Relaxed point defects in HgCu2Al2Te5 (C222)

Each is one defect in a periodic cell, named by the atoms that it adds and removes. Nearby atoms may have rearranged, and its site needn't be the most stable one. Unless it was free, the lattice is the bulk crystal's, which may come from another functional.

One interstitial H atom (Al16Cu16HHg8Te40, charge +1), loosely relaxed in r2SCAN+rVV10:
81
Lattice="0 12.1923 0 0 6.0962 -12.166 -15.3323 3.0481 6.083" pbc="T T T"
Hg 0.001 12.208 -12.149
Te -1.791 10.723 -10.598
Te -1.795 16.815 -10.603
Hg -0.013 15.206 -9.162
Cu -3.317 6.067 -9.144
Al -6.167 9.15 -9.124
Cu -3.292 12.187 -9.126
Al -6.168 15.241 -9.13
Te -1.848 7.614 -7.721
Te -1.796 13.653 -7.65
Te -7.653 7.622 -7.563
Te -10.593 10.632 -7.588
Te -4.732 10.736 -7.576
Te -7.651 13.731 -7.558
Te -10.586 16.721 -7.578
Te -4.726 16.816 -7.573
Cu -6.205 6.108 -6.074
Cu -9.08 9.188 -6.109
Al -3.222 9.166 -6.091
Al -12.093 12.187 -6.068
Cu -6.209 12.213 -6.074
Hg -0.008 12.195 -6.065
Cu -9.111 15.242 -6.075
Al -3.202 15.241 -6.101
Al -12.124 18.281 -6.105
Hg -0.207 6.458 -5.859
Te -4.702 7.571 -4.586
Te -10.547 7.652 -4.627
Te -7.638 10.674 -4.595
Te -4.705 13.675 -4.585
Te -10.59 13.764 -4.576
Te -7.647 16.762 -4.603
Te -1.772 4.588 -4.511
Te -13.537 10.604 -4.53
Te -1.793 10.708 -4.514
Te -13.502 16.725 -4.506
Cu -3.281 6.069 -3.054
Cu -12.025 9.125 -3.092
Al -9.099 6.091 -3.026
Al -6.151 9.146 -3.04
Hg -15.29 12.232 -3.041
Al -9.129 12.192 -3.044
Cu -3.291 12.182 -3.048
Cu -12.014 15.244 -3.034
Al -6.165 15.236 -3.037
H -12.269 7.627 -2.64
Te -1.795 7.553 -1.573
Te -1.803 13.667 -1.578
Te -13.514 13.789 -1.553
Te -4.713 4.62 -1.493
Te -7.64 7.63 -1.475
Te -10.599 10.617 -1.504
Te -4.709 10.719 -1.489
Te -7.658 13.714 -1.478
Te -10.583 16.724 -1.499
Te -13.607 7.667 -1.415
Al -3.194 3.049 0.001
Cu -6.197 6.099 0.002
Cu -9.108 9.148 -0.009
Al -3.195 9.135 -0.007
Al -12.102 12.207 -0.012
Cu -6.207 12.192 -0.002
Hg -0.022 12.179 -0.026
Cu -9.101 15.245 0.002
Al -12.063 6.056 0.062
Te -4.72 1.479 1.492
Te -7.648 4.574 1.479
Te -4.711 7.573 1.497
Te -10.566 7.669 1.511
Te -7.655 10.667 1.475
Te -10.583 13.763 1.494
Te -13.465 10.632 1.604
Te -13.519 16.701 1.58
Al -9.129 12.193 3.036
Cu -12.007 15.239 3.037
Hg -15.283 6.093 3.096
Al -9.111 6.098 3.051
Cu -12.001 9.113 3.067
Hg -15.323 12.205 3.084
Te -13.506 13.788 4.521
Te -13.505 7.682 4.558

One interstitial H atom (Al16Cu16HHg8Te40, charge -1), loosely relaxed in r2SCAN+rVV10:
81
Lattice="0 12.1923 0 0 6.0962 -12.166 -15.3323 3.0481 6.083" pbc="T T T"
Te -1.741 16.743 -10.61
Te -1.735 10.78 -10.493
Al -5.803 9.341 -9.499
Cu -3.224 5.945 -9.07
Cu -3.238 12.274 -9.053
Al -6.175 15.217 -9.136
Te -1.809 7.559 -7.651
Te -7.519 7.762 -7.732
Te -10.599 10.617 -7.576
Te -7.671 13.708 -7.57
Te -1.754 13.73 -7.595
Te -10.588 16.765 -7.602
Te -4.673 10.765 -7.544
Te -4.744 16.771 -7.547
Cu -6.265 6.16 -6.167
Cu -9.05 9.097 -6.17
Hg -0.013 6.085 -6.082
Al -3.189 9.163 -6.072
Al -12.122 12.191 -6.086
Cu -6.217 12.207 -6.068
Cu -9.129 15.255 -6.106
Al -12.123 18.309 -6.097
Hg -0.006 12.175 -6.048
Al -3.202 15.252 -6.036
Te -4.724 7.554 -4.624
Te -10.575 7.682 -4.628
Te -13.535 10.59 -4.556
Te -7.672 10.658 -4.626
Te -4.717 13.66 -4.561
Te -10.597 13.763 -4.595
Te -13.501 16.688 -4.556
Te -7.662 16.783 -4.635
Te -1.781 4.619 -4.487
Te -1.811 10.741 -4.463
Al -9.154 6.1 -3.068
Cu -3.304 6.091 -3.053
Cu -12.016 9.145 -3.078
Al -6.169 9.133 -3.09
Al -9.142 12.186 -3.057
Al -6.192 15.248 -3.056
Hg -15.288 12.159 -3.035
Cu -12.033 15.232 -3.045
Hg -15.248 18.262 -3.038
Hg -0.08 2.939 -2.923
Cu -3.252 12.269 -2.947
Te -1.804 7.54 -1.561
Te -13.497 7.693 -1.563
Te -4.789 4.655 -1.522
Te -7.706 7.672 -1.529
Te -10.624 10.643 -1.509
Te -4.706 10.666 -1.528
Te -7.67 13.706 -1.49
Te -13.524 13.775 -1.547
Te -10.617 16.732 -1.513
Te -1.991 1.665 -1.384
Hg -0.126 0.104 -0.09
Cu -6.29 6.149 -0.056
Cu -6.283 12.06 -0.075
Al -12.134 6.095 0.012
Cu -9.17 9.143 -0.013
Al -3.206 9.107 0.015
Al -12.12 12.208 0.018
Cu -9.152 15.228 -0.025
Al -3.607 3.278 0.433
Te -7.714 4.6 1.414
Te -4.725 1.156 1.494
Te -4.734 7.533 1.494
Te -10.613 7.66 1.504
Te -7.707 10.623 1.493
Te -10.599 13.765 1.511
H -4.714 4.059 1.554
Te -13.537 10.624 1.561
Te -13.546 16.729 1.588
Al -9.148 6.079 3.036
Cu -12.028 9.168 3.041
Cu -12.044 15.243 3.045
Hg -15.328 12.195 3.075
Al -9.069 12.262 3.074
Te -13.514 7.651 4.491
Te -13.559 13.807 4.546
Hg -15.325 9.088 6.06

One interstitial H atom (Al36Cu36HHg18Te90, atomic moments summing to 0.6 μB), relaxed in r2SCAN+rVV10:
181
Lattice="15.3323 9.1442 0 15.3323 -9.1442 0 0 0 -18.249" pbc="T T T"
Hg 15.348 -9.11 -18.206
Al 18.513 -6.071 -18.238
Al 18.564 6.07 -18.237
H 3.228 0.227 -17.028
Te 20.045 -4.505 -16.757
Te 13.37 -4.373 -16.77
Te 4.876 -1.618 -16.755
Te 10.557 -1.532 -16.766
Te 22.993 -1.521 -16.769
Te 7.652 1.547 -16.771
Te 25.957 1.452 -16.766
Te 20.056 1.567 -16.756
Te 10.604 4.53 -16.757
Te 23.053 4.516 -16.775
Te 17.129 -1.574 -16.687
Te 13.519 1.578 -16.686
Te 17.14 4.51 -16.682
Te 13.53 7.674 -16.68
Te 16.981 -7.478 -16.595
Cu 3.319 -0.009 -15.446
Hg 15.087 -5.908 -15.218
Al 6.277 -3.156 -15.157
Al 24.474 -3.052 -15.21
Cu 11.951 -2.971 -15.172
Cu 18.616 -3.044 -15.205
Al 9.125 0.024 -15.204
Hg 15.326 0 -15.21
Al 21.51 0 -15.206
Cu 27.361 -0.014 -15.2
Cu 18.633 3.039 -15.206
Al 24.518 3.009 -15.204
Al 6.162 3.061 -15.216
Cu 12.03 3.056 -15.21
Hg 15.338 6.099 -15.21
Te 17.177 7.712 -13.805
Te 13.476 -7.66 -13.707
Te 22.985 -4.572 -13.65
Te 10.596 -4.532 -13.651
Te 17.12 -4.519 -13.739
Te 13.52 -1.568 -13.723
Te 20.051 -1.569 -13.667
Te 25.927 -1.485 -13.662
Te 4.686 1.459 -13.728
Te 10.602 1.579 -13.664
Te 17.133 1.572 -13.731
Te 13.531 4.523 -13.735
Te 7.675 -1.524 -13.631
Te 22.999 1.517 -13.644
Te 20.061 4.493 -13.644
Hg 15.347 -9.121 -12.219
Al 18.515 -6.104 -12.199
Hg 15.331 -3.054 -12.168
Cu 21.531 -3.047 -12.169
Cu 6.184 0.017 -12.197
Al 12.12 0.009 -12.16
Al 18.533 -0.004 -12.165
Cu 24.445 -0.008 -12.161
Hg 15.329 3.043 -12.165
Cu 9.114 3.054 -12.168
Al 12.127 6.099 -12.17
Al 18.545 6.119 -12.202
Al 12.099 -6.098 -12.135
Cu 9.123 -3.049 -12.145
Cu 21.547 3.028 -12.148
Te 20.043 -4.543 -10.693
Te 10.608 -1.566 -10.66
Te 4.721 -1.47 -10.683
Te 22.987 -1.529 -10.683
Te 7.649 1.525 -10.702
Te 25.912 1.476 -10.653
Te 20.051 1.562 -10.661
Te 10.603 4.532 -10.674
Te 22.991 4.571 -10.678
Te 17.135 -7.677 -10.611
Te 13.519 -4.514 -10.597
Te 17.129 -1.574 -10.601
Te 13.522 1.584 -10.595
Te 17.138 4.546 -10.632
Te 13.542 7.692 -10.632
Hg 15.331 -6.098 -9.138
Cu 18.627 -3.059 -9.141
Al 6.17 -3.043 -9.13
Cu 12.029 -3.049 -9.115
Al 24.479 -3.047 -9.124
Cu 3.297 0.003 -9.132
Al 9.137 0.007 -9.133
Hg 15.336 0.005 -9.121
Al 21.506 -0.008 -9.12
Cu 27.369 -0.002 -9.135
Al 24.466 3.047 -9.11
Al 6.17 3.051 -9.135
Cu 12.028 3.061 -9.121
Cu 18.621 3.063 -9.141
Hg 15.329 6.108 -9.136
Te 13.528 -7.674 -7.653
Te 17.132 -4.522 -7.653
Te 17.133 7.679 -7.653
Te 22.986 -4.57 -7.568
Te 10.601 -4.528 -7.576
Te 13.527 -1.573 -7.648
Te 20.046 -1.583 -7.586
Te 7.656 -1.519 -7.569
Te 25.945 -1.478 -7.585
Te 4.715 1.484 -7.584
Te 22.987 1.516 -7.557
Te 10.594 1.577 -7.586
Te 17.138 1.59 -7.648
Te 13.529 4.532 -7.649
Te 20.045 4.531 -7.587
Al 12.125 -6.099 -6.087
Al 18.527 -6.097 -6.082
Cu 9.112 -3.045 -6.089
Hg 15.329 -3.049 -6.088
Cu 21.533 -3.049 -6.082
Cu 6.2 0.006 -6.088
Al 12.122 0.008 -6.092
Al 18.533 -0.003 -6.093
Cu 24.455 -0.005 -6.087
Hg 30.659 0 -6.082
Cu 21.525 3.045 -6.093
Cu 9.108 3.051 -6.085
Hg 15.338 3.065 -6.08
Al 12.131 6.104 -6.077
Al 18.531 6.103 -6.086
Te 20.051 -4.533 -4.584
Te 10.602 -1.565 -4.6
Te 4.715 -1.47 -4.586
Te 22.994 -1.524 -4.605
Te 7.649 1.529 -4.598
Te 25.938 1.474 -4.592
Te 20.048 1.564 -4.593
Te 10.601 4.53 -4.594
Te 22.98 4.572 -4.621
Te 17.134 -7.676 -4.511
Te 13.524 -4.519 -4.523
Te 17.133 -1.576 -4.524
Te 13.521 1.591 -4.531
Te 17.133 4.54 -4.506
Te 13.533 7.677 -4.503
Al 6.176 -3.047 -3.053
Cu 12.025 -3.046 -3.056
Al 9.152 0.007 -3.055
Hg 15.334 0.015 -3.057
Cu 18.631 3.05 -3.052
Al 24.463 3.043 -3.067
Hg 15.323 -6.1 -3.043
Cu 18.626 -3.049 -3.048
Al 24.479 -3.048 -3.045
Cu 3.3 0.007 -3.035
Al 21.506 -0.004 -3.049
Cu 27.364 0.006 -3.035
Al 6.162 3.042 -3.024
Cu 12.034 3.063 -3.047
Hg 15.362 6.137 -2.995
Te 13.529 -7.67 -1.553
Te 17.123 -4.511 -1.571
Te 13.512 -1.557 -1.588
Te 17.139 1.58 -1.57
Te 13.533 4.53 -1.566
Te 22.99 -4.567 -1.483
Te 10.583 -4.53 -1.532
Te 20.051 -1.571 -1.503
Te 7.672 -1.526 -1.502
Te 25.935 -1.48 -1.498
Te 4.706 1.474 -1.457
Te 22.994 1.517 -1.492
Te 10.602 1.582 -1.509
Te 20.065 4.515 -1.507
Te 17.166 7.703 -1.502
Al 12.092 -6.089 -0.026
Cu 9.117 -3.054 -0.015
Hg 15.328 -3.02 -0.023
Cu 21.539 -3.04 -0.004
Cu 6.238 -0.007 -0.003
Al 12.115 0.011 -0.009
Al 18.535 0 -0.004
Cu 24.446 -0.004 -0.006
Hg 15.328 3.043 -0.003
Cu 21.546 3.037 -0.004
Cu 9.119 3.055 -0.005
Al 12.127 6.1 0
